Relaxed surfaces of Ca3BeO (Pm-3m)

Miller indices refer to the conventional cell with roughly a = 4.8 Å. A slab's termination, or an adsorbate's site, needn't be the most stable one. Unless it was free, the lattice is the bulk crystal's, which may come from another functional.

A (100) slab (3 Be, 9 Ca and 3 O atoms), relaxed in r2SCAN with the first 5 atoms held:
15
Lattice="4.7663 0 0 0 4.7663 0 0 0 26.9358" pbc="T T F"
Be 0 0 12.276
Ca 2.383 2.383 12.276
Ca 2.383 0 14.66
Ca 0 2.383 14.66
O 2.383 2.383 14.66
Ca 2.383 2.383 7.431
Be 0 0 7.897
O 2.383 2.383 9.847
Ca 2.383 0 9.892
Ca 0 2.383 9.892
Ca 2.383 2.383 17.054
Be 0 0 17.172
O 2.383 2.383 19.342
Ca 2.383 0 19.434
Ca 0 2.383 19.434

A (110) slab (5 Be, 15 Ca and 5 O atoms), relaxed in r2SCAN with the first 13 atoms held:
25
Lattice="4.7663 0 0 0 6.7406 0 0 0 31.8715" pbc="T T F"
Be 0 0 12.565
Ca 0 3.37 12.565
O 2.383 3.37 12.565
Ca 2.383 1.685 14.251
Ca 2.383 5.055 14.251
Ca 0 0 15.936
O 2.383 0 15.936
Be 0 3.37 15.936
Ca 2.383 1.685 17.621
Ca 2.383 5.055 17.621
Be 0 0 19.306
Ca 0 3.37 19.306
O 2.383 3.37 19.306
Ca 2.383 1.94 7.857
Ca 0 6.52 9.073
O 2.383 0.076 9.206
Be 0 3.019 9.48
Ca 2.383 4.857 10.648
Ca 2.383 1.468 11.025
Ca 2.383 1.468 20.847
Ca 2.383 4.857 21.224
Be 0 3.019 22.391
O 2.383 0.076 22.666
Ca 0 6.52 22.799
Ca 2.383 1.94 24.015

A (211) slab (6 Be, 18 Ca and 6 O atoms), relaxed in r2SCAN with the first 12 atoms held:
30
Lattice="6.7406 0 0 0 8.2555 0 0 0 26.6951" pbc="T T F"
Ca 1.685 2.752 11.402
Ca 5.055 2.752 11.402
O 0 1.376 12.375
Be 0 5.504 12.375
Ca 3.37 5.504 12.375
Ca 1.685 0 13.348
Ca 5.055 0 13.348
Ca 0 2.752 14.32
Be 3.37 2.752 14.32
O 3.37 6.88 14.32
Ca 1.685 5.504 15.293
Ca 5.055 5.504 15.293
Ca 0.005 0.06 7.227
Ca 3.371 2.198 8.578
O 0.001 6.773 8.673
Be 0 2.607 8.803
Ca 1.655 5.432 9.293
Ca 5.087 5.433 9.291
O 3.37 3.989 10.266
Ca 0 8.179 10.45
Be 3.37 8.136 10.631
Be 0 0.12 16.064
Ca 3.37 0.077 16.246
O 0 4.267 16.429
Ca 1.716 2.823 17.404
Ca 5.025 2.824 17.402
Be 3.37 5.649 17.892
O 3.372 1.482 18.022
Ca 0.001 6.058 18.118
Ca 3.375 8.195 19.468

A (210) slab (6 Be, 18 Ca and 6 O atoms), relaxed in r2SCAN with the first 10 atoms held:
30
Lattice="4.7663 0 0 0 10.6578 0 0 0 26.7436" pbc="T T F"
Ca 2.383 3.197 11.773
Be 0 8.526 11.773
Ca 0 1.066 12.839
O 2.383 1.066 12.839
Ca 2.383 6.395 12.839
Be 0 4.263 13.905
Ca 2.383 9.592 13.905
Ca 2.383 2.132 14.97
Ca 0 7.46 14.97
O 2.383 7.46 14.97
Ca 2.383 0.896 7.571
Be 0 6.263 8.043
Ca 2.383 4.32 8.524
Ca 0 9.395 8.55
O 2.383 9.645 8.668
Be 0 2.062 9.511
Ca 2.383 7.459 9.595
O 2.383 5.286 10.701
Ca 2.383 10.619 10.729
Ca 0 5.313 10.778
Ca 2.383 5.296 15.908
Be 0 0.085 16.091
Ca 0 3.245 17.077
O 2.383 3.276 17.198
Ca 2.383 8.382 17.224
Be 0 6.283 17.824
Ca 2.383 0.995 18.212
Ca 2.383 4.76 19.103
O 2.383 9.64 19.059
Ca 0 9.326 19.299
